Relaxed point defects in BeZn3Te4 (P-43m)

Each is one defect in a periodic cell, named by the atoms that it adds and removes. Nearby atoms may have rearranged, and its site needn't be the most stable one. Unless it was free, the lattice is the bulk crystal's, which may come from another functional.

One Te vacancy (Be8Te31Zn24), relaxed in r2SCAN+rVV10:
63
Lattice="11.9438 0 0 0 11.9438 0 11.9438 11.9438 11.9438" pbc="T T T"
Be 5.898 0.009 0.009
Be 0.009 5.898 0.009
Be 5.946 5.946 0.011
Zn 8.978 2.987 0.065
Zn 2.987 8.978 0.065
Zn 2.685 2.685 0.642
Te 7.378 1.437 1.437
Te 1.437 7.378 1.437
Te 10.469 10.469 1.421
Te 10.682 4.389 1.484
Te 4.51 4.51 1.466
Te 7.374 7.374 1.461
Te 4.389 10.682 1.484
Zn 12.586 2.685 2.685
Zn 2.685 12.586 2.685
Zn 5.995 3.027 3.027
Zn 9.049 5.912 2.962
Zn 3.027 5.995 3.027
Zn 5.912 9.049 2.962
Zn 12.009 8.978 2.987
Zn 8.978 12.009 2.987
Te 13.428 10.682 4.389
Te 10.682 13.428 4.389
Te 13.41 4.51 4.51
Te 10.549 7.411 4.525
Te 7.411 10.549 4.525
Te 4.51 13.41 4.51
Te 7.451 4.564 4.564
Te 4.564 7.451 4.564
Be 11.955 5.946 5.946
Zn 8.954 8.954 5.941
Zn 14.906 9.049 5.912
Be 5.946 11.955 5.946
Be 11.953 11.953 5.898
Zn 9.049 14.906 5.912
Be 5.994 5.994 5.994
Zn 14.971 14.971 5.995
Te 7.415 7.415 7.415
Te 13.405 7.374 7.374
Te 10.519 10.519 7.355
Te 16.469 10.549 7.411
Te 7.374 13.405 7.374
Te 13.381 13.381 7.378
Te 10.549 16.469 7.411
Te 16.508 16.508 7.451
Zn 11.911 8.895 8.895
Zn 8.895 11.911 8.895
Zn 17.885 8.954 8.954
Zn 14.931 12.009 8.978
Zn 12.009 14.931 8.978
Zn 17.856 14.906 9.049
Zn 8.954 17.885 8.954
Zn 14.906 17.856 9.049
Te 13.365 10.469 10.469
Te 19.299 10.519 10.519
Te 10.469 13.365 10.469
Te 19.355 16.469 10.549
Te 10.519 19.299 10.519
Te 16.469 19.355 10.549
Te 16.332 13.428 10.682
Te 13.428 16.332 10.682
Be 11.569 11.569 11.569
Zn 20.839 20.839 11.911
